Relaxed crystal structures

NbS2IBr (P-1), relaxed in r2SCAN+rVV10:
{"group": "P-1", "cell": {"a": 6.613, "b": 6.801, "c": 7.665, "alpha": 114.17, "beta": 91.73, "gamma": 118.27}, "sites": [["Nb", "2i", 0.1294, 0.382, -0.001], ["S", "2i", 0.0739, 0.6577, 0.3035], ["S", "2i", 0.2223, 0.6881, 0.8712], ["I", "2i", 0.2055, 0.1739, 0.251], ["Br", "2i", 0.4076, 0.2475, 0.7747]]}

NbOBrF2 (Cm), relaxed in r2SCAN+rVV10:
{"group": "Im", "cell": {"a": 3.967, "b": 4.057, "c": 12.009, "beta": 89.99}, "sites": [["Nb", "2a", 0.05, 0, 0.01], ["O", "2a", 0.4928, 0, 1.0082], ["F", "2a", 0.5032, 0, 0.5033], ["F", "2a", 0.9646, 0, 0.8568], ["Br", "2a", 0.9688, 0, 0.2131]]}

NbMoO5Br (Cm), relaxed in r2SCAN+rVV10:
{"group": "Im", "cell": {"a": 3.941, "b": 3.627, "c": 17.18, "beta": 89.08}, "sites": [["Nb", "2a", 0.04, 0, 0.0805], ["Mo", "2a", 0.4141, 0, 0.4111], ["O", "2a", 0.4915, 0, 0.0834], ["O", "2a", 0.4889, 0, 0.5372], ["O", "2a", -0.0052, 0, 0.9458], ["O", "2a", 0.9752, 0, 0.4196], ["O", "2a", 0.4842, 0, 0.3144], ["Br", "2a", 0.4845, 0, 0.7]]}

NbOBrF2 (Pc), relaxed in r2SCAN+rVV10:
{"group": "Pc", "cell": {"a": 6.74, "b": 5.519, "c": 5.548, "beta": 113.66}, "sites": [["Nb", "2a", 0, 0.2248, 0], ["O", "2a", 0.9736, 0.0331, 0.262], ["F", "2a", 0.0226, 0.538, 0.2123], ["F", "2a", 0.7101, 0.3194, 0.8367], ["Br", "2a", 0.398, 0.2239, 0.1872]]}

Nb2O2BrF5 (P1), relaxed in r2SCAN+rVV10:
{"group": "P1", "cell": {"a": 6.537, "b": 5.357, "c": 5.582, "alpha": 90.19, "beta": 115.82, "gamma": 88.3}, "sites": [["Nb", "1a", 0, 0.225, 0], ["Nb", "1a", -0.0021, 0.7736, 0.4982], ["O", "1a", 0.9462, 0.0328, 0.2433], ["O", "1a", 0.9409, 0.9726, 0.7394], ["F", "1a", 0.0711, 0.5337, 0.2422], ["F", "1a", 0.0666, 0.4646, 0.7424], ["F", "1a", 0.7179, 0.3903, 0.8322], ["F", "1a", 0.7179, 0.6252, 0.3233], ["F", "1a", 0.3131, 0.792, 0.6576], ["Br", "1a", 0.4137, 0.1465, 0.2063]]}

NbBrF8 (C2), relaxed in r2SCAN+rVV10:
{"group": "C2", "cell": {"a": 8.962, "b": 8.233, "c": 4.871, "beta": 116.68}, "sites": [["Nb", "2a", 0, 0, 0], ["Br", "2b", 0, 0.3657, 0.5], ["F", "4c", 0.0972, 0.1835, 0.3012], ["F", "4c", 0.1019, 0.8518, 0.3143], ["F", "4c", 0.1898, 0.0301, 0.9361], ["F", "4c", 0.0768, 0.5127, 0.3376]]}

NbBr3F6 (C2), relaxed in r2SCAN+rVV10:
{"group": "I2", "cell": {"a": 8.655, "b": 6.734, "c": 7.421, "beta": 112.76}, "sites": [["Nb", "2a", 0, 0, 0], ["Br", "2b", 0, 0.3274, 0.5], ["Br", "4c", 0.0821, 0.542, 0.7648], ["F", "4c", -0.0283, 0.0091, 0.7327], ["F", "4c", 0.1787, 0.1783, 0.0622], ["F", "4c", 0.1553, 0.7806, 0.0303]]}

Nb2O2BrF5 (P1), relaxed in r2SCAN+rVV10:
{"group": "P1", "cell": {"a": 6.139, "b": 5.1, "c": 5.963, "alpha": 85.73, "beta": 118.4, "gamma": 85.1}, "sites": [["Nb", "1a", 0, 0.21, 0.981], ["Nb", "1a", -0.0037, 0.8041, 0.5091], ["O", "1a", 0.9074, 0.0184, 0.1975], ["O", "1a", 0.8823, 0.025, 0.6866], ["Br", "1a", 0.2699, 0.4647, 0.3808], ["F", "1a", 0.1233, 0.4903, 0.8063], ["F", "1a", 0.3261, 0.0365, 0.1159], ["F", "1a", 0.3201, 0.8882, 0.6924], ["F", "1a", 0.7508, 0.4971, 0.8825], ["F", "1a", 0.7475, 0.5895, 0.3585]]}
